Relaxed structures from a DFT study of gaseous NbF5(OH2); name: aquapentafluoroniobium

They can include metastable forms and fragments. An ion may have rearranged or come apart. Learned potentials proposed many of the starting structures.

The neutral form of NbF5(OH2) (5 F, 2 H, 1 Nb and 1 O atoms, singlet), relaxed in ωB97X-D3(BJ):
9
pbc="F F F"
Nb 0.044 0.382 -0.701
F 1.784 -0.227 -0.985
F -0.593 -1.311 -1.175
F -1.679 0.785 -0.066
F 0.716 1.627 0.523
F -0.099 1.344 -2.254
O 0.166 -0.8 1.261
H -0.453 -1.536 1.335
H 0.114 -0.266 2.062

The cation of NbF5(OH2) (5 F, 2 H, 1 Nb and 1 O atoms, charge +1, doublet), relaxed in ωB97X-D3(BJ):
9
pbc="F F F"
Nb -1.24 -0.831 0.008
F -0.996 -0.056 1.625
F -2.805 -1.633 0.382
F -0.29 -2.31 -0.394
F 0.625 0.139 -0.397
F -1.813 0.2 -1.356
O 2.186 1.761 0.373
H 1.335 0.858 -0.07
H 2.999 1.874 -0.17

The anion of NbF5(OH2) (5 F, 2 H, 1 Nb and 1 O atoms, charge -1, doublet), relaxed in ωB97X-D3(BJ):
9
pbc="F F F"
Nb 0.116 0.345 0.641
F -0.37 2.011 -0.137
F 1.162 0.65 2.228
F -1.534 0.399 1.719
F 1.668 0.291 -0.668
F 0.203 -1.604 0.692
O -0.73 -0.456 -1.469
H 0.157 -0.255 -1.818
H -0.673 -1.381 -1.189

The neutral form of NbF4(OH2) (4 F, 2 H, 1 Nb and 1 O atoms, doublet), relaxed in ωB97X-D3(BJ):
8
pbc="F F F"
Nb 0.074 -0.311 0.789
F 1.545 -1.067 -0.108
F -1.539 -0.915 -0.029
F 0.337 -1.303 2.374
F -0.244 1.32 1.632
O -0.066 0.863 -1.191
H -0.816 0.538 -1.706
H 0.709 0.875 -1.762

The cation of NbF4(OH2) (4 F, 2 H, 1 Nb and 1 O atoms, charge +1, singlet), relaxed in ωB97X-D3(BJ):
8
pbc="F F F"
Nb -0.203 -0.489 0.671
F 1.45 -1.102 0.262
F -1.543 -1.131 -0.344
F -0.455 -1.442 2.173
F -0.501 1.156 1.36
O 0.323 0.787 -1.081
H -0.056 1.653 -1.289
H 0.986 0.568 -1.751

The anion of NbF4(OH2) (4 F, 2 H, 1 Nb and 1 O atoms, charge -1, singlet), relaxed in ωB97X-D3(BJ):
8
pbc="F F F"
Nb -0.141 -0.22 1.325
F 1.304 -0.311 0.04
F -1.301 0.325 -0.126
F 0.958 -1.042 2.654
F -1.508 0.174 2.599
O 0.27 0.426 -2.567
H -0.515 0.495 -2.007
H 0.933 0.153 -1.918
